Relaxed structures: BiTeBr on HfSeS

In the stack, the two sheets are strained by up to about 3% to share a cell.

The stack (Bi3Br3Hf4S4Se4Te3), relaxed in r2SCAN+rVV10:
21
Lattice="7.396 0 0 -3.698 6.4051 0 0 0 23.9602" pbc="T T F"
Se 1.849 1.068 7.004
Se 5.547 1.068 7.004
Se 0 4.27 7.004
Se 3.698 4.27 7.004
Hf 0 0 8.608
Hf 3.698 0 8.608
Hf -1.849 3.202 8.608
Hf 1.849 3.202 8.608
S -0.002 2.135 9.989
S 3.699 2.135 9.993
S -1.848 5.341 9.983
S 1.85 5.335 9.987
Br 5.24 0.174 13.378
Br 1.545 2.305 13.376
Br -2.157 4.436 13.381
Bi 0.31 0.17 15.209
Bi 4.008 2.305 15.206
Bi 0.31 4.44 15.209
Te 2.775 0.169 16.963
Te -0.922 2.305 16.963
Te 2.775 4.441 16.963
